Relaxed surfaces of BiAuO2 (C2/m)

Miller indices refer to the conventional cell with roughly a = 5.8 Å, b = 5.7 Å, c = 8.3 Å, beta = 105.1°. A slab's termination, or an adsorbate's site, needn't be the most stable one. Unless it was free, the lattice is the bulk crystal's, which may come from another functional.

A (11-1) slab (12 Au, 12 Bi and 24 O atoms), relaxed in r2SCAN:
48
Lattice="8.3431 0 0 1.4202 8.385 0 0 0 26.2484" pbc="T T F"
O 8.921 4.031 7.92
Bi 0.993 1.929 8
Bi 5.064 2.333 8.191
O 3.174 1.216 8.479
O 7.296 1.294 8.485
Au 7.019 4.597 8.478
Au 1.313 5.718 8.785
O 3.914 3.868 9.084
Au 4.83 5.603 9.266
O 5.943 7.27 9.629
O 2.035 7.409 9.629
O 1.008 1.814 10.138
O 5.246 1.651 10.244
Bi 3.333 0.569 10.487
Bi 7.499 0.608 10.473
Au 7.098 6.324 11.039
Au 2.919 6.376 11.145
Bi 1.05 3.609 11.893
Bi 5.151 3.613 11.871
O 7.561 2.458 12.215
O 3.33 2.499 12.254
O 8.141 5.382 12.516
O 3.912 5.358 12.616
Au 5.057 6.988 13.124
Au 9.229 6.988 13.124
O 4.783 0.232 13.632
O 0.554 0.209 13.732
O 1.134 3.132 14.034
O 5.364 3.091 13.995
Bi 3.543 1.978 14.377
Bi 7.644 1.981 14.355
Au 7.195 7.599 15.103
Au 3.017 7.651 15.209
Bi 1.195 4.982 15.775
Bi 5.362 5.021 15.761
O 3.448 3.939 16.005
O 7.687 3.777 16.111
O 8.08 6.566 16.62
O 4.171 6.706 16.619
Au 5.284 8.372 16.983
O 4.78 1.723 17.164
Au 8.801 8.257 17.463
Au 1.676 0.993 17.771
O 1.398 4.296 17.763
O 5.52 4.374 17.77
Bi 3.63 3.257 18.057
Bi 7.702 3.662 18.248
O 8.117 1.559 18.328

A (11-1) slab (6 Au, 6 Bi and 12 O atoms), relaxed in r2SCAN with the first 8 atoms held:
24
Lattice="4.1715 0 0 1.4202 8.385 0 0 0 25.4951" pbc="T T F"
Bi 1.022 3.621 11.159
O 3.361 2.472 11.461
O 3.945 5.328 11.906
Au 5.057 6.988 12.371
O 0.578 0.262 12.836
O 1.162 3.119 13.281
Bi 3.5 1.97 13.582
Au 3.015 7.686 14.336
Bi 0.857 2.454 7.455
O 3.26 1.299 7.662
O 3.934 4.008 8.29
Au 5 5.67 8.513
O 1.961 7.307 8.922
O 1.101 1.745 9.473
Bi 3.385 0.586 9.635
Au 2.92 6.334 10.427
Bi 1.211 4.997 14.913
O 3.444 3.942 15.245
O 4.097 6.712 15.772
Au 5.204 8.329 16.249
O 0.469 1.746 16.519
O 1.371 4.386 16.96
Bi 3.589 3.466 17.323
Au 1.972 0.924 17.876
